Relaxed surfaces of BaLa2Sc2Ru2As2O5 (I4/mmm)

Miller indices refer to the conventional cell with roughly a = 4.1 Å, c = 25.8 Å. A slab's termination, or an adsorbate's site, needn't be the most stable one. Unless it was free, the lattice is the bulk crystal's, which may come from another functional.

A (001) slab (2 As, 1 Ba, 2 La, 5 O, 2 Ru and 2 Sc atoms), relaxed in r2SCAN with the first 4 atoms held:
14
Lattice="4.1593 0 0 0 4.1593 0 0 0 26.7457" pbc="T T F"
Ru 2.08 0 12.363
Ru 0 2.08 12.363
As 2.08 2.08 13.641
La 0 0 14.991
Sc 0 0 7.976
O 2.08 0 8.246
O 0 2.08 8.246
La 2.08 2.08 9.624
As 0 0 11.098
O 2.08 0 16.598
O 0 2.08 16.598
Sc 2.08 2.08 16.893
Ba 0 0 18.758
O 2.08 2.08 18.851
